Relaxed structures: Pnma YF3(010) on Fm-3m SnTe(100)

3 cells of YF3(010) on 4 of SnTe(100), with [100] along [001]; the film is strained by −0.5% and −2.6% in the plane and +1.1% along its normal. The learned potential PET-MAD placed the film on the substrate, for up to three pairs of terminations. DFT then relaxed up to 6 Å on each side of the interface, with the rest of the substrate held and the rest of the film rigid, and the same atoms of each slab alone.

The interface (108 F, 28 Sn, 28 Te and 36 Y atoms), relaxed in r2SCAN+rVV10:
200
Lattice="4.4811 4.4811 0 -8.9622 8.9622 0 0 0 56" pbc="T T F"
Te 2.231 2.232 7.199
Te -2.25 6.713 7.199
Te 2.231 6.713 7.199
Te -2.25 11.195 7.199
Sn 0 0.02 7.303
Sn -4.481 4.501 7.303
Sn 0 4.501 7.303
Sn -4.481 8.982 7.303
Sn 2.232 2.244 10.22
Sn -2.249 6.725 10.22
Sn 2.232 6.725 10.22
Sn -2.249 11.206 10.22
Te -0.016 4.472 10.286
Te 4.465 4.472 10.286
Te -4.497 8.953 10.286
Te -0.016 8.953 10.286
Sn 0 0 13.52
Te -2.241 2.241 13.52
Te 2.24 2.24 13.52
Sn -4.481 4.481 13.52
Sn 0 4.481 13.52
Te -6.722 6.722 13.52
Te -2.24 6.722 13.52
Sn -4.481 8.962 13.52
Te 0 0 16.688
Sn -2.24 2.24 16.688
Sn 2.24 2.24 16.688
Te -4.481 4.481 16.688
Te 0 4.481 16.688
Sn -6.722 6.722 16.688
Sn -2.24 6.722 16.688
Te -4.481 8.962 16.688
Sn 0 0 19.857
Te -2.241 2.241 19.857
Te 2.24 2.24 19.857
Sn -4.481 4.481 19.857
Sn 0 4.481 19.857
Te -6.722 6.722 19.857
Te -2.24 6.722 19.857
Sn -4.481 8.962 19.857
Te -4.42 4.533 23.131
Te 0.043 4.516 23.085
Sn -6.708 6.74 23.145
Sn 2.234 6.706 23.138
Te -8.91 8.997 23.064
Te -4.412 9.013 23.103
Sn -6.724 11.195 23.123
Sn -2.227 6.727 23.163
Te -2.189 2.256 26.121
Sn -0.099 4.379 26.076
Sn 4.385 4.397 26.055
Sn -4.513 8.908 26.096
Sn -0.073 8.927 26.123
Te -6.676 11.24 26.102
Te -6.641 6.805 26.183
Te -2.158 6.784 26.208
F -1.15 3.686 28.952
F 3.335 3.676 28.956
F -4.173 6.614 28.957
F 0.306 6.637 28.973
F -7.151 9.571 28.985
F -2.7 9.586 28.965
Y -0.012 0.6 30.243
F 1.057 2.701 30.164
Y -2.999 3.589 30.216
Y 0.27 4.811 30.236
F -1.941 5.676 30.215
F 2.369 5.88 30.183
Y -6.006 6.565 30.195
Y -2.73 7.77 30.21
F -4.936 8.668 30.181
F -0.625 8.848 30.172
Y -5.715 10.773 30.209
F -3.628 11.823 30.204
F -1.166 3.598 31.529
F 3.262 3.64 31.531
F -4.175 6.596 31.529
F 0.299 6.636 31.541
F -7.146 9.603 31.545
F -2.69 9.606 31.531
F -0.425 1.342 32.386
F -3.406 4.335 32.376
F 1.011 4.392 32.382
F -6.404 7.323 32.371
F -1.976 7.375 32.377
F -4.959 10.369 32.372
F 1.754 2.35 33.688
Y -0.463 3.218 33.683
Y 2.884 4.351 33.684
F -1.23 5.337 33.684
Y -3.449 6.207 33.674
F 2.016 6.57 33.689
Y -0.104 7.345 33.681
F -4.22 8.326 33.683
Y -6.431 9.191 33.679
F -0.97 9.557 33.684
Y -3.089 10.33 33.671
F -3.959 12.546 33.684
F -0.398 1.344 34.958
F -3.385 4.331 34.958
F 1.009 4.417 34.956
F -6.372 7.319 34.958
F -1.979 7.405 34.956
F -4.966 10.392 34.956
F -1.14 3.584 35.85
F 3.251 3.671 35.849
F -4.127 6.572 35.85
F 0.263 6.658 35.849
F -7.114 9.559 35.85
F -2.724 9.645 35.849
Y -0.037 0.669 37.131
F 1.108 2.659 37.131
Y -3.025 3.657 37.131
Y 0.346 4.773 37.132
F -1.88 5.647 37.131
F 2.327 5.92 37.132
Y -6.012 6.644 37.131
Y -2.642 7.76 37.132
F -4.867 8.634 37.131
F -0.66 8.908 37.132
Y -5.629 10.748 37.132
F -3.647 11.895 37.132
F -1.141 3.583 38.413
F 3.249 3.672 38.412
F -4.128 6.571 38.413
F 0.262 6.66 38.412
F -7.115 9.558 38.413
F -2.725 9.647 38.412
F -0.398 1.345 39.305
F -3.385 4.332 39.305
F 1.008 4.418 39.306
F -6.373 7.319 39.305
F -1.979 7.406 39.306
F -4.967 10.393 39.306
F 1.748 2.356 40.587
Y -0.477 3.229 40.587
Y 2.891 4.344 40.587
F -1.239 5.343 40.587
Y -3.465 6.217 40.587
F 2.021 6.563 40.587
Y -0.096 7.332 40.587
F -4.227 8.331 40.587
Y -6.452 9.204 40.587
F -0.967 9.55 40.587
Y -3.083 10.319 40.587
F -3.954 12.538 40.587
F -0.398 1.344 41.87
F -3.385 4.331 41.87
F 1.009 4.417 41.868
F -6.372 7.319 41.87
F -1.979 7.405 41.868
F -4.966 10.392 41.868
F -1.14 3.584 42.762
F 3.251 3.671 42.761
F -4.127 6.572 42.762
F 0.263 6.658 42.761
F -7.114 9.559 42.762
F -2.724 9.645 42.761
F 1.105 2.663 44.039
F -1.882 5.65 44.039
F 2.33 5.917 44.042
F -4.87 8.638 44.039
F -0.657 8.905 44.042
F -3.644 11.892 44.042
Y -0.033 0.667 44.051
Y -3.02 3.655 44.051
Y 0.335 4.781 44.051
Y -6.008 6.642 44.051
Y -2.653 7.768 44.051
Y -5.64 10.756 44.051
F -1.142 3.602 45.346
F 3.271 3.672 45.345
F -4.129 6.589 45.346
F 0.283 6.659 45.345
F -7.117 9.576 45.346
F -2.704 9.647 45.345
F -0.429 1.366 46.205
F -3.416 4.354 46.205
F 1.034 4.386 46.205
F -6.404 7.341 46.205
F -1.953 7.373 46.205
F -4.941 10.361 46.205
Y -0.403 3.189 47.523
Y 2.856 4.409 47.523
Y -3.391 6.176 47.523
Y -0.131 7.396 47.523
Y -6.378 9.163 47.523
Y -3.118 10.384 47.523
F 1.802 2.307 47.55
F -1.186 5.295 47.55
F 1.974 6.612 47.553
F -4.173 8.282 47.55
F -1.013 9.599 47.553
F -4.001 12.587 47.553
F -0.474 1.357 48.801
F -3.462 4.345 48.801
F 1.026 4.337 48.802
F -6.449 7.332 48.801
F -1.962 7.324 48.802
F -4.949 10.312 48.802

The strained slab of Pnma YF3(010) alone (108 F and 36 Y atoms), relaxed in r2SCAN+rVV10:
144
Lattice="4.4811 4.4811 0 -8.9622 8.9622 0 0 0 33.6" pbc="T T F"
F -1.147 3.684 6.881
F 3.353 3.666 6.88
F -4.135 6.671 6.881
F 0.365 6.653 6.88
F -2.622 9.64 6.88
F -7.122 9.659 6.881
F 1.07 2.727 8.121
F -1.917 5.714 8.121
F 2.395 5.883 8.121
F -4.905 8.702 8.121
F -0.592 8.87 8.121
F -3.58 11.857 8.121
Y 0.016 0.612 8.151
Y -2.971 3.599 8.151
Y 0.28 4.83 8.151
Y -5.958 6.586 8.151
Y -2.708 7.817 8.151
Y -5.695 10.804 8.151
F -1.15 3.635 9.468
F 3.304 3.663 9.468
F -4.138 6.623 9.468
F 0.316 6.65 9.468
F -7.125 9.61 9.468
F -2.671 9.638 9.468
F -0.4 1.364 10.317
F -3.387 4.351 10.317
F 1.032 4.413 10.316
F -6.375 7.338 10.317
F -1.955 7.4 10.316
F -4.943 10.388 10.316
F 1.776 2.369 11.622
Y -0.44 3.236 11.617
Y 2.904 4.373 11.617
F -1.212 5.356 11.622
Y -3.427 6.223 11.617
F 2.037 6.589 11.623
Y -0.083 7.36 11.617
F -4.199 8.344 11.622
Y -6.415 9.211 11.617
F -0.951 9.576 11.623
Y -3.071 10.348 11.617
F -3.938 12.563 11.623
F -0.379 1.361 12.899
F -3.366 4.348 12.899
F 1.028 4.434 12.897
F -6.354 7.336 12.899
F -1.96 7.422 12.897
F -4.947 10.409 12.897
F -1.121 3.602 13.791
F 3.27 3.688 13.79
F -4.108 6.589 13.791
F 0.282 6.675 13.79
F -7.095 9.576 13.791
F -2.705 9.662 13.79
Y -0.018 0.687 15.072
F 1.127 2.676 15.072
Y -3.006 3.674 15.072
Y 0.365 4.79 15.072
F -1.861 5.664 15.072
F 2.346 5.938 15.072
Y -5.993 6.661 15.072
Y -2.623 7.778 15.072
F -4.848 8.651 15.072
F -0.641 8.925 15.072
Y -5.61 10.765 15.072
F -3.629 11.912 15.072
F -1.122 3.601 16.354
F 3.268 3.689 16.352
F -4.109 6.588 16.354
F 0.281 6.677 16.352
F -7.096 9.575 16.354
F -2.706 9.664 16.352
F -0.379 1.362 17.245
F -3.366 4.349 17.245
F 1.027 4.435 17.247
F -6.354 7.336 17.245
F -1.96 7.423 17.247
F -4.948 10.41 17.247
F 1.767 2.373 18.528
Y -0.459 3.247 18.528
Y 2.91 4.361 18.528
F -1.221 5.361 18.528
Y -3.446 6.234 18.528
F 2.04 6.58 18.528
Y -0.077 7.349 18.528
F -4.208 8.348 18.528
Y -6.433 9.221 18.528
F -0.948 9.568 18.528
Y -3.064 10.336 18.528
F -3.935 12.555 18.528
F -0.379 1.361 19.811
F -3.366 4.348 19.811
F 1.028 4.434 19.809
F -6.354 7.336 19.811
F -1.96 7.422 19.809
F -4.947 10.409 19.809
F -1.121 3.602 20.703
F 3.27 3.688 20.702
F -4.108 6.589 20.703
F 0.282 6.675 20.702
F -7.095 9.576 20.703
F -2.705 9.662 20.702
Y -0.014 0.684 21.992
F 1.124 2.68 21.98
Y -3.001 3.672 21.992
Y 0.353 4.798 21.992
F -1.863 5.667 21.98
F 2.349 5.934 21.982
Y -5.989 6.659 21.992
Y -2.634 7.786 21.992
F -4.851 8.655 21.98
F -0.638 8.922 21.982
Y -5.621 10.773 21.992
F -3.626 11.909 21.982
F -1.123 3.619 23.286
F 3.29 3.689 23.285
F -4.111 6.606 23.286
F 0.302 6.677 23.285
F -7.098 9.593 23.286
F -2.685 9.664 23.285
F -0.41 1.384 24.145
F -3.397 4.371 24.145
F 1.053 4.403 24.145
F -6.385 7.359 24.145
F -1.935 7.391 24.145
F -4.922 10.378 24.145
F 1.821 2.325 25.491
Y -0.384 3.206 25.464
Y 2.875 4.426 25.464
F -1.167 5.312 25.491
Y -3.372 6.193 25.464
F 1.993 6.629 25.494
Y -0.112 7.414 25.464
F -4.154 8.299 25.491
Y -6.359 9.181 25.464
F -0.994 9.617 25.494
Y -3.1 10.401 25.464
F -3.982 12.604 25.494
F -0.455 1.375 26.742
F -3.443 4.362 26.742
F 1.044 4.354 26.743
F -6.43 7.349 26.742
F -1.943 7.341 26.743
F -4.93 10.329 26.743
